Relaxed structures: 6H SiC(0001)B on Imma Zn2SnO4(101) [spinel (111)]

8 cells of SiC(0001)B on 2 of Zn2SnO4(101), with [11-20] along [1-1-1]; the film is strained by +1.4% and −1.2% in the plane and +0.1% along its normal. The learned potential PET-MAD placed the film on the substrate, for up to three pairs of terminations. DFT then relaxed up to 6 Å on each side of the interface, with the rest of the substrate held and the rest of the film rigid, and the same atoms of each slab alone.

The interface (72 C, 80 O, 72 Si, 20 Sn and 40 Zn atoms), relaxed in r2SCAN+rVV10:
284
Lattice="-2.939 5.3651 0 -9.2958 -5.3651 0 0 0 60.48" pbc="T T F"
Zn -8.636 -0.339 7.14
Zn -8.955 -3.844 7.975
O -10.181 0.592 8.032
O -7.394 0.719 8.022
Zn -5.716 1.658 7.952
O -8.888 -1.935 8.057
O -5.74 3.475 8.144
O -4.175 0.649 8.161
O -1.223 0.619 8.197
O -2.545 3.327 8.232
O -5.854 -1.99 8.293
Zn -4.16 4.213 9.119
Sn -4.255 -1.083 9.233
Sn -2.668 1.545 9.237
Sn -10.418 -1.152 9.33
Sn -8.783 1.63 9.312
Zn -7.268 -1.124 9.479
O -8.858 -0.188 10.369
O -2.789 -0.178 10.44
O -10.462 -2.86 10.479
O -7.276 -2.903 10.496
O -11.836 -0.321 10.489
O -5.735 -0.325 10.508
O -7.302 2.487 10.466
O -4.04 2.52 10.452
Zn -8.883 -3.858 11.117
Zn -5.608 1.558 11.086
Zn -2.704 3.379 11.732
Zn -5.777 -1.985 11.77
Zn -8.966 -0.125 12.459
Zn -2.848 -0.125 12.459
O -8.915 -3.779 13.078
O -10.571 -1.108 13.067
O -7.317 -1.101 13.072
O -4.454 -1.108 13.067
O -5.736 1.586 13.078
O -8.874 1.756 13.067
O -2.757 1.756 13.067
O -4.139 4.264 13.072
Zn -10.49 -2.845 14.226
Sn -7.432 -2.845 14.226
Sn -11.96 -0.163 14.226
Sn -5.843 -0.163 14.226
Zn -7.312 2.52 14.226
Sn -4.253 2.52 14.226
O -8.928 -2.082 15.385
O -5.949 -1.912 15.374
O -10.485 0.775 15.38
O -7.231 0.782 15.385
O -4.368 0.775 15.38
O -1.114 0.782 15.385
O -5.75 3.283 15.385
O -2.77 3.453 15.374
Zn -8.837 -0.201 15.993
Zn -2.72 -0.201 15.993
Zn -9.027 -3.712 16.687
Zn -5.848 1.653 16.687
Zn -6.038 -1.859 17.382
Zn -2.86 3.506 17.382
O -10.508 -2.835 17.995
O -7.644 -2.842 17.99
O -8.927 -0.148 18.001
O -2.809 -0.148 18.001
O -12.065 0.022 17.99
O -5.947 0.022 17.99
O -7.329 2.53 17.995
O -4.466 2.523 17.99
Sn -9.033 -1.897 19.149
Zn -10.502 0.786 19.149
Sn -7.444 0.786 19.149
Zn -4.385 0.786 19.149
Sn -1.326 0.786 19.149
Sn -5.854 3.468 19.149
O -9.139 -3.646 20.297
O -10.421 -0.952 20.308
O -7.558 -0.959 20.303
O -4.304 -0.952 20.308
O -8.94 1.549 20.308
O -2.822 1.549 20.308
O -5.96 1.719 20.297
O -4.379 4.406 20.303
Zn -5.91 -1.935 20.916
Zn -2.731 3.43 20.916
Zn -9.039 -0.081 21.611
Zn -2.921 -0.081 21.611
Zn -9.229 -3.593 22.305
Zn -6.05 1.772 22.305
O -5.999 -1.882 22.924
O -9.137 -1.712 22.914
O -3.02 -1.712 22.914
O -10.52 0.796 22.918
O -7.656 0.789 22.914
O -4.402 0.796 22.918
O -1.538 0.789 22.914
O -2.821 3.483 22.924
Sn -10.634 -0.949 24.072
Zn -7.575 -0.949 24.072
Sn -4.516 -0.949 24.072
Sn -9.044 1.734 24.072
Sn -2.927 1.734 24.072
Zn -4.397 4.417 24.072
O -10.748 -2.693 25.227
O -7.494 -2.686 25.231
O -12.13 -0.185 25.231
O -6.013 -0.185 25.231
O -9.151 -0.015 25.22
O -3.033 -0.015 25.22
O -7.57 2.672 25.227
O -4.316 2.679 25.231
Zn -9.081 -3.678 25.771
Zn -5.925 1.689 25.793
Zn -6.158 -1.821 26.532
Zn -3.067 3.676 26.493
Zn -3.121 -0.084 27.228
Zn -9.235 0.073 27.237
O -3.058 1.839 27.669
O -9.091 -3.748 27.849
O -4.774 -0.997 27.834
O -10.85 -0.916 27.788
O -5.968 1.701 27.799
O -6.213 -3.421 27.857
O -7.645 -1.002 27.99
O -4.308 4.432 27.983
Zn -10.672 -2.778 28.237
Zn -7.512 2.614 28.84
Sn -6.113 -0.011 29.013
Sn -4.433 2.582 28.953
Sn -7.733 -2.762 29.087
Sn -12.123 -0.081 29.229
O -4.585 0.871 30.046
O -5.954 3.492 29.95
O -10.6 0.872 30.106
O -7.437 0.992 30.147
O -2.729 3.331 30.109
O -9.398 -2.043 30.211
O -1.45 1.055 30.166
O -6.269 -1.798 30.294
Si -1.406 2.553 30.94
Zn -3.082 -0.133 30.956
Zn -9.002 0.083 31.03
Zn -6.031 2.166 31.373
Si -6.223 -1.933 31.993
C -1.497 2.516 32.771
C -7.628 -2.797 32.925
C -3.102 -0.186 32.931
C -7.701 2.547 32.904
C -4.655 2.46 32.935
C -2.98 5.173 32.924
C -6.169 -0.315 32.977
C -9.197 -0.175 32.984
Si -9.246 -3.792 33.395
Si -3.094 1.594 33.449
Si -10.778 -1.053 33.467
Si -4.508 4.271 33.46
Si -4.559 -1.054 33.641
Si -9.17 1.542 33.645
Si -6.11 1.526 33.59
Si -7.761 -1.07 33.682
C -9.27 -3.761 35.374
C -10.743 -1.106 35.415
C -3.033 1.598 35.397
C -4.514 4.266 35.422
C -7.698 -1.099 35.525
C -4.614 -1.1 35.499
C -9.159 1.581 35.502
C -6.128 1.556 35.46
Si -4.553 2.494 36.038
Si -1.497 2.489 36.033
Si -2.975 5.169 36.016
Si -7.758 -2.888 36.075
Si -9.23 -0.21 36.091
Si -6.152 -0.211 36.094
Si -3.065 -0.183 36.059
Si -7.622 2.48 36.091
C -7.749 -2.876 37.957
C -9.218 -0.194 37.957
C -6.16 -0.194 37.957
C -3.101 -0.194 37.957
C -7.629 2.489 37.957
C -4.571 2.489 37.957
C -1.512 2.489 37.957
C -2.981 5.171 37.957
Si -9.268 -1.976 38.583
Si -6.21 -1.976 38.583
Si -10.738 0.706 38.583
Si -7.679 0.706 38.583
Si -4.621 0.706 38.583
Si -1.562 0.706 38.583
Si -6.09 3.389 38.583
Si -3.031 3.389 38.583
C -9.275 -1.973 40.47
C -6.216 -1.973 40.47
C -10.744 0.709 40.47
C -7.686 0.709 40.47
C -4.627 0.709 40.47
C -1.568 0.709 40.47
C -6.096 3.392 40.47
C -3.038 3.392 40.47
Si -9.325 -3.756 41.1
Si -10.795 -1.073 41.1
Si -7.736 -1.073 41.1
Si -4.677 -1.073 41.1
Si -9.206 1.609 41.1
Si -6.147 1.609 41.1
Si -3.088 1.609 41.1
Si -4.558 4.292 41.1
C -9.332 -3.751 42.993
C -10.801 -1.069 42.993
C -7.743 -1.069 42.993
C -4.684 -1.069 42.993
C -9.212 1.614 42.993
C -6.153 1.614 42.993
C -3.095 1.614 42.993
C -4.564 4.297 42.993
Si -9.281 -1.969 43.617
Si -6.222 -1.969 43.617
Si -10.75 0.713 43.617
Si -7.691 0.713 43.617
Si -4.633 0.713 43.617
Si -1.574 0.713 43.617
Si -6.102 3.396 43.617
Si -3.044 3.396 43.617
C -9.275 -1.971 45.504
C -6.217 -1.971 45.504
C -10.745 0.712 45.504
C -7.686 0.712 45.504
C -4.628 0.712 45.504
C -1.569 0.712 45.504
C -6.097 3.395 45.504
C -3.038 3.395 45.504
Si -7.756 -2.87 46.13
Si -9.225 -0.188 46.13
Si -6.167 -0.188 46.13
Si -3.108 -0.188 46.13
Si -7.636 2.495 46.13
Si -4.577 2.495 46.13
Si -1.519 2.495 46.13
Si -2.988 5.177 46.13
C -7.75 -2.873 48.016
C -9.219 -0.191 48.016
C -6.16 -0.191 48.016
C -3.102 -0.191 48.016
C -7.63 2.492 48.016
C -4.571 2.492 48.016
C -1.512 2.492 48.016
C -2.982 5.174 48.016
Si -9.288 -3.774 48.647
Si -10.758 -1.091 48.647
Si -7.699 -1.091 48.647
Si -4.64 -1.091 48.647
Si -9.168 1.591 48.647
Si -6.11 1.591 48.647
Si -3.051 1.591 48.647
Si -4.521 4.274 48.647
C -10.751 -1.095 50.532
C -4.633 -1.095 50.532
C -9.285 -3.78 50.551
C -7.693 -1.093 50.551
C -9.158 1.585 50.552
C -6.107 1.585 50.551
C -3.04 1.585 50.552
C -4.515 4.273 50.551
Si -7.744 -2.877 51.092
Si -4.565 2.488 51.092
Si -9.206 -0.191 51.186
Si -6.16 -0.192 51.18
Si -3.089 -0.191 51.186
Si -7.624 2.48 51.187
Si -1.507 2.48 51.187
Si -2.981 5.173 51.18
C -7.758 -2.871 53.103
C -9.249 -0.209 53.068
C -6.141 -0.205 53.064
C -3.131 -0.209 53.068
C -7.631 2.525 53.069
C -4.58 2.494 53.103
C -1.514 2.525 53.069
C -2.962 5.16 53.064
Si -9.32 -1.946 53.345
Si -6.142 3.419 53.345
Si -6.183 -1.951 53.353
Si -10.746 0.668 53.354
Si -4.629 0.668 53.354
Si -3.004 3.414 53.353

The strained slab of 6H SiC(0001)B alone (72 C and 72 Si atoms), relaxed in r2SCAN+rVV10:
144
Lattice="-2.939 5.3651 0 -9.2958 -5.3651 0 0 0 34.56" pbc="T T F"
Si -6.207 -1.98 6.635
Si -3.028 3.385 6.635
C -7.666 -2.812 7.52
C -6.178 -0.3 7.52
C -7.72 2.54 7.524
C -1.602 2.54 7.524
C -4.488 2.553 7.52
C -3 5.065 7.52
C -9.239 -0.184 7.596
C -3.122 -0.183 7.596
Si -9.296 -3.774 7.902
Si -6.118 1.592 7.902
Si -10.675 -1.034 8.218
Si -7.812 -1.029 8.227
Si -4.558 -1.034 8.218
Si -9.184 1.484 8.218
Si -3.066 1.484 8.218
Si -4.634 4.336 8.227
C -9.287 -3.779 9.927
C -6.109 1.586 9.927
C -10.763 -1.1 10.092
C -7.695 -1.098 10.096
C -4.646 -1.101 10.092
C -9.167 1.594 10.092
C -3.05 1.594 10.093
C -4.516 4.267 10.096
Si -7.759 -2.883 10.656
Si -9.22 -0.194 10.688
Si -6.16 -0.185 10.656
Si -3.103 -0.194 10.688
Si -7.62 2.481 10.655
Si -4.581 2.482 10.656
Si -1.503 2.482 10.655
Si -2.982 5.181 10.656
C -7.758 -2.872 12.556
C -9.228 -0.19 12.556
C -6.169 -0.19 12.556
C -3.111 -0.19 12.556
C -7.639 2.493 12.556
C -4.58 2.493 12.556
C -1.521 2.493 12.556
C -2.991 5.175 12.556
Si -9.278 -1.972 13.182
Si -6.219 -1.972 13.182
Si -10.748 0.71 13.182
Si -7.689 0.71 13.182
Si -4.63 0.71 13.182
Si -1.571 0.71 13.182
Si -6.1 3.393 13.182
Si -3.041 3.393 13.182
C -9.284 -1.97 15.069
C -6.226 -1.97 15.069
C -10.754 0.713 15.069
C -7.695 0.713 15.069
C -4.636 0.713 15.069
C -1.578 0.713 15.069
C -6.106 3.396 15.069
C -3.047 3.396 15.069
Si -9.335 -3.752 15.699
Si -10.804 -1.069 15.699
Si -7.745 -1.069 15.699
Si -4.687 -1.069 15.699
Si -9.215 1.613 15.699
Si -6.156 1.613 15.699
Si -3.098 1.613 15.699
Si -4.567 4.296 15.699
C -9.341 -3.747 17.592
C -10.811 -1.065 17.592
C -7.752 -1.065 17.592
C -4.693 -1.065 17.592
C -9.222 1.618 17.592
C -6.163 1.618 17.592
C -3.104 1.618 17.592
C -4.574 4.301 17.592
Si -9.29 -1.965 18.216
Si -6.231 -1.965 18.216
Si -10.76 0.717 18.216
Si -7.701 0.717 18.216
Si -4.642 0.717 18.216
Si -1.583 0.717 18.216
Si -6.112 3.4 18.216
Si -3.053 3.4 18.216
C -9.285 -1.967 20.103
C -6.226 -1.967 20.103
C -10.754 0.716 20.103
C -7.696 0.716 20.103
C -4.637 0.716 20.103
C -1.578 0.716 20.103
C -6.106 3.399 20.103
C -3.048 3.399 20.103
Si -7.765 -2.867 20.728
Si -9.235 -0.184 20.728
Si -6.176 -0.184 20.728
Si -3.117 -0.184 20.728
Si -7.645 2.499 20.728
Si -4.587 2.499 20.728
Si -1.528 2.499 20.728
Si -2.998 5.181 20.728
C -7.759 -2.869 22.614
C -9.228 -0.187 22.614
C -6.17 -0.187 22.614
C -3.111 -0.187 22.614
C -7.639 2.496 22.614
C -4.581 2.496 22.614
C -1.522 2.496 22.614
C -2.991 5.178 22.614
Si -9.298 -3.77 23.246
Si -10.767 -1.087 23.246
Si -7.708 -1.087 23.246
Si -4.65 -1.087 23.246
Si -9.178 1.595 23.246
Si -6.119 1.595 23.246
Si -3.061 1.595 23.246
Si -4.53 4.278 23.246
C -10.76 -1.091 25.131
C -7.703 -1.089 25.15
C -4.643 -1.091 25.131
C -4.524 4.277 25.15
C -9.295 -3.776 25.15
C -9.167 1.588 25.151
C -6.116 1.589 25.15
C -3.05 1.588 25.151
Si -7.753 -2.873 25.691
Si -4.575 2.492 25.691
Si -9.216 -0.187 25.785
Si -6.169 -0.188 25.778
Si -3.098 -0.187 25.785
Si -7.634 2.484 25.785
Si -1.516 2.484 25.785
Si -2.991 5.177 25.778
C -7.768 -2.867 27.702
C -9.258 -0.205 27.666
C -6.15 -0.201 27.662
C -3.141 -0.205 27.666
C -7.64 2.528 27.668
C -4.59 2.498 27.702
C -1.523 2.528 27.668
C -2.972 5.164 27.662
Si -9.33 -1.942 27.944
Si -6.151 3.423 27.944
Si -6.192 -1.947 27.952
Si -10.756 0.672 27.953
Si -4.638 0.672 27.953
Si -3.014 3.418 27.952

The interface (72 C, 80 O, 72 Si, 20 Sn and 40 Zn atoms), relaxed in r2SCAN+rVV10:
284
Lattice="-2.939 5.3651 0 -9.2958 -5.3651 0 0 0 60.48" pbc="T T F"
Zn -8.636 -0.339 7.14
Zn -8.955 -3.844 7.975
O -10.181 0.592 8.032
O -7.394 0.719 8.022
Zn -5.716 1.658 7.952
O -8.888 -1.935 8.057
O -5.74 3.475 8.143
O -4.175 0.649 8.161
O -1.223 0.619 8.197
O -2.545 3.327 8.232
O -5.854 -1.99 8.293
Zn -4.16 4.213 9.118
Sn -4.255 -1.083 9.233
Sn -2.668 1.545 9.237
Sn -10.418 -1.152 9.33
Sn -8.783 1.63 9.312
Zn -7.268 -1.124 9.479
O -8.858 -0.188 10.369
O -2.789 -0.178 10.44
O -10.462 -2.86 10.479
O -7.276 -2.903 10.496
O -11.836 -0.321 10.489
O -5.735 -0.325 10.508
O -7.302 2.487 10.466
O -4.04 2.52 10.451
Zn -8.883 -3.858 11.117
Zn -5.608 1.558 11.086
Zn -2.704 3.379 11.732
Zn -5.777 -1.985 11.77
Zn -8.966 -0.125 12.459
Zn -2.848 -0.125 12.459
O -8.915 -3.779 13.078
O -10.571 -1.108 13.067
O -7.317 -1.101 13.071
O -4.454 -1.108 13.067
O -5.736 1.586 13.078
O -8.874 1.756 13.067
O -2.757 1.756 13.067
O -4.139 4.264 13.071
Zn -10.49 -2.845 14.226
Sn -7.432 -2.845 14.226
Sn -11.96 -0.163 14.226
Sn -5.843 -0.163 14.226
Zn -7.312 2.52 14.226
Sn -4.253 2.52 14.226
O -8.928 -2.082 15.384
O -5.949 -1.912 15.373
O -10.485 0.775 15.38
O -7.231 0.782 15.384
O -4.368 0.775 15.38
O -1.114 0.782 15.384
O -5.75 3.283 15.384
O -2.77 3.453 15.373
Zn -8.837 -0.201 15.993
Zn -2.72 -0.201 15.993
Zn -9.027 -3.712 16.687
Zn -5.848 1.653 16.687
Zn -6.038 -1.859 17.382
Zn -2.86 3.506 17.382
O -10.508 -2.835 17.995
O -7.644 -2.842 17.99
O -8.927 -0.148 18.001
O -2.809 -0.148 18.001
O -12.065 0.022 17.99
O -5.947 0.022 17.99
O -7.329 2.53 17.995
O -4.466 2.523 17.99
Sn -9.033 -1.897 19.149
Zn -10.502 0.786 19.149
Sn -7.444 0.786 19.149
Zn -4.385 0.786 19.149
Sn -1.326 0.786 19.149
Sn -5.854 3.468 19.149
O -9.139 -3.646 20.297
O -10.421 -0.952 20.308
O -7.558 -0.959 20.303
O -4.304 -0.952 20.308
O -8.94 1.549 20.308
O -2.822 1.549 20.308
O -5.96 1.719 20.297
O -4.379 4.406 20.303
Zn -5.91 -1.935 20.916
Zn -2.731 3.43 20.916
Zn -9.039 -0.081 21.61
Zn -2.921 -0.081 21.61
Zn -9.229 -3.593 22.305
Zn -6.05 1.772 22.305
O -5.999 -1.882 22.924
O -9.137 -1.712 22.913
O -3.02 -1.712 22.913
O -10.52 0.796 22.918
O -7.656 0.789 22.913
O -4.402 0.796 22.918
O -1.538 0.789 22.913
O -2.821 3.483 22.924
Sn -10.634 -0.949 24.072
Zn -7.575 -0.949 24.072
Sn -4.516 -0.949 24.072
Sn -9.044 1.734 24.072
Sn -2.927 1.734 24.072
Zn -4.397 4.417 24.072
O -10.748 -2.693 25.226
O -7.494 -2.686 25.231
O -12.13 -0.185 25.231
O -6.013 -0.185 25.231
O -9.151 -0.015 25.22
O -3.033 -0.015 25.22
O -7.57 2.672 25.226
O -4.316 2.679 25.231
Zn -9.088 -3.676 25.753
Zn -5.923 1.692 25.796
Zn -6.129 -1.834 26.522
Zn -3.087 3.677 26.503
Zn -3.114 -0.069 27.228
Zn -9.243 0.079 27.222
O -3.077 1.85 27.696
O -9.11 -3.747 27.83
O -4.755 -0.996 27.828
O -10.855 -0.911 27.792
O -5.961 1.732 27.807
O -6.191 -3.42 27.858
O -7.646 -0.985 27.96
O -4.322 4.43 28.016
Zn -10.687 -2.775 28.247
Zn -7.495 2.637 28.895
Sn -7.744 -2.753 29.029
Sn -6.11 0.012 28.96
Sn -4.433 2.587 29.015
Sn -12.127 -0.073 29.226
O -4.582 0.837 30.066
O -10.613 0.903 30.089
O -2.708 3.344 30.136
O -5.953 3.429 30.052
O -9.379 -2.033 30.209
O -6.245 -1.79 30.207
O -7.41 0.969 30.173
O -1.433 1.066 30.181
Si -10.672 -2.807 30.964
Zn -3.054 -0.182 31.008
Zn -9.029 0.076 30.977
Zn -5.959 1.936 31.477
Si -6.207 -1.869 31.872
C -1.477 2.572 32.804
C -9.199 -0.11 32.933
C -7.585 -2.707 32.977
C -4.786 -2.732 32.968
C -6.154 -0.261 32.999
C -3.083 -0.11 32.983
C -4.662 2.509 32.984
C -2.957 5.262 32.982
Si -3.073 3.476 33.426
Si -9.21 -1.868 33.485
Si -10.718 0.79 33.468
Si -7.705 0.752 33.537
Si -1.526 0.766 33.502
Si -4.598 0.749 33.575
Si -6.094 3.508 33.594
Si -6.197 -1.914 34.001
C -9.268 -1.899 35.425
C -10.73 0.801 35.443
C -1.561 0.806 35.448
C -3.037 3.456 35.41
C -7.674 0.792 35.462
C -4.629 0.771 35.49
C -6.109 3.476 35.496
C -6.203 -1.898 35.733
Si -9.318 -3.679 36.08
Si -10.803 -0.996 36.057
Si -7.772 -0.979 36.139
Si -9.207 1.64 36.148
Si -6.136 1.691 36.106
Si -3.082 1.692 36.083
Si -4.541 4.377 36.075
Si -4.634 -0.969 36.17
C -9.329 -3.672 38.011
C -10.799 -0.989 38.011
C -7.74 -0.989 38.011
C -4.682 -0.989 38.011
C -9.21 1.693 38.011
C -6.151 1.693 38.011
C -3.092 1.693 38.011
C -4.562 4.376 38.011
Si -9.278 -1.89 38.635
Si -6.22 -1.89 38.635
Si -10.748 0.793 38.635
Si -7.689 0.793 38.635
Si -4.631 0.793 38.635
Si -1.572 0.793 38.635
Si -6.1 3.475 38.635
Si -3.041 3.475 38.635
C -9.273 -1.892 40.522
C -6.214 -1.892 40.522
C -10.743 0.791 40.522
C -7.684 0.791 40.522
C -4.625 0.791 40.522
C -1.567 0.791 40.522
C -6.095 3.474 40.522
C -3.036 3.474 40.522
Si -7.754 -2.791 41.148
Si -9.223 -0.109 41.148
Si -6.164 -0.109 41.148
Si -3.106 -0.109 41.148
Si -7.634 2.574 41.148
Si -4.575 2.574 41.148
Si -1.516 2.574 41.148
Si -2.986 5.256 41.148
C -7.747 -2.794 43.035
C -9.217 -0.112 43.035
C -6.158 -0.112 43.035
C -3.099 -0.112 43.035
C -7.628 2.571 43.035
C -4.569 2.571 43.035
C -1.51 2.571 43.035
C -2.98 5.253 43.035
Si -9.286 -3.695 43.666
Si -10.755 -1.012 43.666
Si -7.697 -1.012 43.666
Si -4.638 -1.012 43.666
Si -9.166 1.67 43.666
Si -6.108 1.67 43.666
Si -3.049 1.67 43.666
Si -4.518 4.353 43.666
C -9.28 -3.699 45.558
C -10.749 -1.017 45.558
C -7.69 -1.017 45.558
C -4.632 -1.017 45.558
C -9.16 1.666 45.558
C -6.101 1.666 45.558
C -3.042 1.666 45.558
C -4.512 4.349 45.558
Si -7.741 -2.799 46.182
Si -9.211 -0.116 46.182
Si -6.152 -0.116 46.182
Si -3.094 -0.116 46.182
Si -7.622 2.567 46.182
Si -4.563 2.567 46.182
Si -1.504 2.567 46.182
Si -2.974 5.249 46.182
C -7.747 -2.797 48.069
C -9.216 -0.115 48.069
C -6.157 -0.115 48.069
C -3.099 -0.115 48.069
C -7.627 2.568 48.069
C -4.568 2.568 48.069
C -1.51 2.568 48.069
C -2.979 5.25 48.069
Si -9.266 -1.897 48.695
Si -6.208 -1.897 48.695
Si -10.736 0.785 48.695
Si -7.677 0.785 48.695
Si -4.619 0.785 48.695
Si -1.56 0.785 48.695
Si -6.088 3.468 48.695
Si -3.029 3.468 48.695
C -9.281 -1.893 50.596
C -6.214 -1.892 50.594
C -10.744 0.791 50.577
C -7.688 0.797 50.596
C -4.627 0.791 50.577
C -1.57 0.797 50.596
C -6.102 3.473 50.596
C -3.035 3.473 50.594
Si -7.74 -0.989 51.128
Si -4.562 4.376 51.128
Si -9.3 -3.689 51.238
Si -10.797 -0.959 51.242
Si -4.679 -0.959 51.242
Si -9.235 1.679 51.24
Si -6.122 1.676 51.238
Si -3.117 1.679 51.24
C -9.355 -3.661 53.099
C -10.812 -1.012 53.104
C -7.746 -0.989 53.13
C -4.695 -1.012 53.104
C -9.201 1.71 53.105
C -6.176 1.704 53.099
C -3.083 1.71 53.105
C -4.567 4.376 53.13
Si -6.176 -1.919 53.348
Si -2.998 3.446 53.348
Si -9.33 -1.915 53.358
Si -7.695 0.845 53.358
Si -1.578 0.845 53.358
Si -6.152 3.45 53.358

The strained slab of 6H SiC(0001)B alone (72 C and 72 Si atoms), relaxed in r2SCAN+rVV10:
144
Lattice="-2.939 5.3651 0 -9.2958 -5.3651 0 0 0 34.56" pbc="T T F"
Si -9.299 -3.691 6.659
Si -6.121 1.675 6.659
C -7.838 -2.859 7.542
C -6.148 -0.006 7.541
C -0.031 -0.006 7.541
C -7.548 2.52 7.547
C -4.66 2.506 7.542
C -1.43 2.52 7.547
C -9.204 -0.123 7.626
C -3.086 -0.123 7.626
Si -6.21 -1.896 7.918
Si -3.032 3.469 7.918
Si -9.26 -1.793 8.238
Si -3.143 -1.793 8.238
Si -10.633 0.724 8.246
Si -7.766 0.729 8.238
Si -4.516 0.724 8.246
Si -1.649 0.729 8.238
C -6.222 -1.89 9.946
C -3.043 3.476 9.946
C -9.277 -1.904 10.108
C -10.751 0.794 10.111
C -7.677 0.797 10.108
C -4.634 0.794 10.111
C -1.56 0.797 10.108
C -6.099 3.462 10.108
Si -9.326 -3.675 10.713
Si -10.809 -1 10.684
Si -7.727 -0.998 10.684
Si -4.692 -1 10.685
Si -9.206 1.706 10.685
Si -6.148 1.691 10.713
Si -3.089 1.706 10.685
Si -4.549 4.367 10.684
C -9.335 -3.669 12.589
C -10.805 -0.987 12.589
C -7.746 -0.987 12.589
C -4.688 -0.987 12.589
C -9.216 1.696 12.589
C -6.157 1.696 12.589
C -3.098 1.696 12.589
C -4.568 4.378 12.589
Si -9.284 -1.887 13.213
Si -6.226 -1.887 13.213
Si -10.754 0.795 13.213
Si -7.695 0.795 13.213
Si -4.637 0.795 13.213
Si -1.578 0.795 13.213
Si -6.106 3.478 13.213
Si -3.047 3.478 13.213
C -9.279 -1.889 15.1
C -6.22 -1.889 15.1
C -10.748 0.794 15.1
C -7.69 0.794 15.1
C -4.631 0.794 15.1
C -1.572 0.794 15.1
C -6.101 3.476 15.1
C -3.042 3.476 15.1
Si -7.759 -2.789 15.726
Si -9.229 -0.106 15.726
Si -6.17 -0.106 15.726
Si -3.111 -0.106 15.726
Si -7.64 2.576 15.726
Si -4.581 2.576 15.726
Si -1.522 2.576 15.726
Si -2.992 5.259 15.726
C -7.753 -2.792 17.613
C -9.223 -0.109 17.613
C -6.164 -0.109 17.613
C -3.105 -0.109 17.613
C -7.633 2.574 17.613
C -4.575 2.574 17.613
C -1.516 2.574 17.613
C -2.986 5.256 17.613
Si -9.292 -3.692 18.244
Si -10.761 -1.009 18.244
Si -7.703 -1.009 18.244
Si -4.644 -1.009 18.244
Si -9.172 1.673 18.244
Si -6.114 1.673 18.244
Si -3.055 1.673 18.244
Si -4.524 4.356 18.244
C -9.285 -3.696 20.136
C -10.755 -1.014 20.136
C -7.696 -1.014 20.136
C -4.638 -1.014 20.136
C -9.166 1.669 20.136
C -6.107 1.669 20.136
C -3.048 1.669 20.136
C -4.518 4.351 20.136
Si -7.747 -2.796 20.76
Si -9.217 -0.113 20.76
Si -6.158 -0.113 20.76
Si -3.099 -0.113 20.76
Si -7.628 2.569 20.76
Si -4.569 2.569 20.76
Si -1.51 2.569 20.76
Si -2.98 5.252 20.76
C -7.753 -2.795 22.647
C -9.222 -0.112 22.647
C -6.163 -0.112 22.647
C -3.105 -0.112 22.647
C -7.633 2.571 22.647
C -4.574 2.571 22.647
C -1.515 2.571 22.647
C -2.985 5.253 22.647
Si -9.272 -1.895 23.273
Si -6.214 -1.895 23.273
Si -10.742 0.788 23.273
Si -7.683 0.788 23.273
Si -4.624 0.788 23.273
Si -1.566 0.788 23.273
Si -6.094 3.471 23.273
Si -3.035 3.471 23.273
C -9.287 -1.89 25.174
C -6.22 -1.889 25.172
C -10.75 0.794 25.155
C -7.694 0.799 25.174
C -4.633 0.794 25.155
C -1.576 0.799 25.174
C -6.108 3.475 25.174
C -3.041 3.476 25.172
Si -7.746 -0.986 25.706
Si -4.568 4.379 25.706
Si -9.306 -3.686 25.816
Si -10.803 -0.957 25.82
Si -4.685 -0.957 25.82
Si -9.241 1.682 25.818
Si -6.128 1.679 25.816
Si -3.123 1.682 25.818
C -9.361 -3.658 27.677
C -10.818 -1.009 27.682
C -7.752 -0.987 27.708
C -4.701 -1.009 27.682
C -9.207 1.713 27.683
C -6.182 1.707 27.677
C -3.089 1.713 27.683
C -4.573 4.379 27.708
Si -9.336 -1.912 27.936
Si -6.182 -1.917 27.926
Si -7.701 0.848 27.936
Si -1.584 0.848 27.936
Si -3.004 3.448 27.926
Si -6.158 3.453 27.936
